Relaxed structures: Cu(111) on NbN(001) (rock salt structure)

The metal film is strained to fit the substrate, and the learned potential PET-MAD placed it. DFT then relaxed the substrate's upper half and the film's two nearest planes, with the rest of the film rigid.

The substrate's slab alone (32 N and 32 Nb atoms), relaxed in r2SCAN+rVV10:
64
Lattice="3.1134 3.1134 0 -12.4538 12.4538 0 0 0 26.4644" pbc="T T F"
N 1.54 1.564 5.5
N -1.573 4.677 5.5
N 1.54 4.677 5.5
N -4.687 7.791 5.5
N -1.573 7.791 5.5
N -7.8 10.904 5.5
N -4.687 10.904 5.5
N -7.8 14.018 5.5
Nb -0.018 3.12 5.794
Nb 3.095 3.12 5.794
Nb -3.132 6.233 5.794
Nb -0.018 6.233 5.794
Nb -6.245 9.346 5.794
Nb -3.132 9.347 5.794
Nb -9.358 12.46 5.794
Nb -6.245 12.46 5.794
N 0 0 7.847
Nb -1.557 1.557 7.847
Nb 1.557 1.557 7.847
N -3.113 3.114 7.847
N 0 3.114 7.847
Nb -4.67 4.67 7.847
Nb -1.557 4.67 7.847
N -6.227 6.227 7.847
N -3.113 6.227 7.847
Nb -7.784 7.784 7.847
Nb -4.67 7.784 7.847
N -9.34 9.34 7.847
N -6.227 9.34 7.847
Nb -10.897 10.897 7.847
Nb -7.784 10.897 7.847
N -9.34 12.454 7.847
N -1.597 1.714 10.036
N -1.523 4.522 10.036
N -4.656 4.873 10.037
N -4.477 7.809 10.037
N -7.635 10.87 10.036
N -4.83 10.935 10.036
N -10.925 13.814 10.035
N -7.99 13.988 10.036
Nb 0.143 3.089 10.131
Nb 2.916 3.102 10.136
Nb -2.928 6.243 10.134
Nb -0.152 6.262 10.125
Nb -6.219 6.423 10.136
Nb -6.207 9.197 10.128
Nb -9.371 9.492 10.127
Nb -9.364 12.264 10.137
Nb 1.528 1.57 12.108
Nb 1.552 4.633 12.107
Nb -4.65 4.673 12.106
Nb -1.558 4.711 12.102
Nb -7.751 7.79 12.105
Nb -4.683 7.81 12.109
Nb -7.827 10.897 12.107
Nb -7.778 13.99 12.107
N -3.096 3.124 12.395
N -0.028 3.112 12.401
N -6.204 6.241 12.404
N -3.105 6.263 12.402
N -6.225 9.366 12.399
N -9.373 12.447 12.402
N -6.238 12.433 12.399
N -9.353 15.54 12.403

The substrate's slab alone (32 N and 32 Nb atoms), relaxed in r2SCAN+rVV10:
64
Lattice="3.1134 3.1134 0 -12.4538 12.4538 0 0 0 26.4644" pbc="T T F"
N 1.54 1.564 5.5
N -1.573 4.677 5.5
N 1.54 4.677 5.5
N -4.687 7.791 5.5
N -1.573 7.791 5.5
N -7.8 10.904 5.5
N -4.687 10.904 5.5
N -7.8 14.018 5.5
Nb -0.018 3.12 5.794
Nb 3.095 3.12 5.794
Nb -3.132 6.233 5.794
Nb -0.018 6.233 5.794
Nb -6.245 9.346 5.794
Nb -3.132 9.347 5.794
Nb -9.358 12.46 5.794
Nb -6.245 12.46 5.794
N 0 0 7.847
Nb -1.557 1.557 7.847
Nb 1.557 1.557 7.847
N -3.113 3.114 7.847
N 0 3.114 7.847
Nb -4.67 4.67 7.847
Nb -1.557 4.67 7.847
N -6.227 6.227 7.847
N -3.113 6.227 7.847
Nb -7.784 7.784 7.847
Nb -4.67 7.784 7.847
N -9.34 9.34 7.847
N -6.227 9.34 7.847
Nb -10.897 10.897 7.847
Nb -7.784 10.897 7.847
N -9.34 12.454 7.847
N 1.519 1.55 10.044
N -1.595 4.663 10.044
N 1.519 4.663 10.044
N -4.708 7.776 10.044
N -1.594 7.776 10.044
N -7.821 10.89 10.044
N -4.708 10.89 10.044
N -7.821 14.003 10.044
Nb -0.038 3.105 10.184
Nb 3.076 3.105 10.184
Nb -3.151 6.219 10.184
Nb -0.038 6.219 10.184
Nb -6.265 9.332 10.184
Nb -3.151 9.332 10.184
Nb -9.378 12.446 10.184
Nb -6.265 12.446 10.184
Nb -1.555 1.56 12.146
Nb 1.559 1.56 12.146
Nb -4.668 4.673 12.146
Nb -1.555 4.673 12.146
Nb -7.782 7.787 12.146
Nb -4.668 7.787 12.146
Nb -10.895 10.9 12.146
Nb -7.782 10.9 12.146
N 0.001 0.004 12.463
N -3.112 3.117 12.463
N 0.001 3.117 12.463
N -6.226 6.231 12.463
N -3.112 6.231 12.463
N -9.339 9.344 12.463
N -6.226 9.344 12.463
N -9.339 12.458 12.463

The strained film alone (56 Cu atoms), relaxed in r2SCAN+rVV10:
56
Lattice="3.1134 3.1134 0 -12.4538 12.4538 0 0 0 26.4644" pbc="T T F"
Cu -0.784 2.023 14.573
Cu 1.662 2.69 14.573
Cu -2.563 3.802 14.573
Cu -0.117 4.469 14.573
Cu -4.343 5.581 14.573
Cu -1.896 6.248 14.573
Cu -6.122 7.36 14.573
Cu -3.675 8.028 14.573
Cu -7.901 9.139 14.573
Cu -5.454 9.807 14.573
Cu -9.68 10.919 14.573
Cu -7.234 11.586 14.573
Cu -11.459 12.698 14.573
Cu -9.013 13.365 14.573
Cu -0.419 0.611 16.608
Cu -2.198 2.39 16.608
Cu 0.248 3.057 16.608
Cu -3.977 4.169 16.608
Cu -1.531 4.836 16.608
Cu -5.756 5.948 16.608
Cu -3.31 6.615 16.608
Cu -7.535 7.727 16.608
Cu -5.089 8.394 16.608
Cu -9.315 9.506 16.608
Cu -6.868 10.173 16.608
Cu -11.094 11.285 16.608
Cu -8.647 11.953 16.608
Cu -10.427 13.732 16.608
Cu 0.614 1.647 18.654
Cu -1.165 3.426 18.654
Cu 1.282 4.093 18.654
Cu -2.944 5.205 18.654
Cu -0.498 5.872 18.654
Cu -4.723 6.984 18.654
Cu -2.277 7.652 18.654
Cu -6.502 8.764 18.654
Cu -4.056 9.431 18.654
Cu -8.281 10.543 18.654
Cu -5.835 11.21 18.654
Cu -10.06 12.322 18.654
Cu -7.614 12.989 18.654
Cu -9.393 14.768 18.654
Cu -0.794 2.018 20.71
Cu 1.652 2.685 20.71
Cu -2.573 3.797 20.71
Cu -0.127 4.464 20.71
Cu -4.352 5.576 20.71
Cu -1.906 6.243 20.71
Cu -6.131 7.355 20.71
Cu -3.685 8.022 20.71
Cu -7.911 9.134 20.71
Cu -5.464 9.801 20.71
Cu -9.69 10.913 20.71
Cu -7.243 11.58 20.71
Cu -11.469 12.692 20.71
Cu -9.022 13.36 20.71
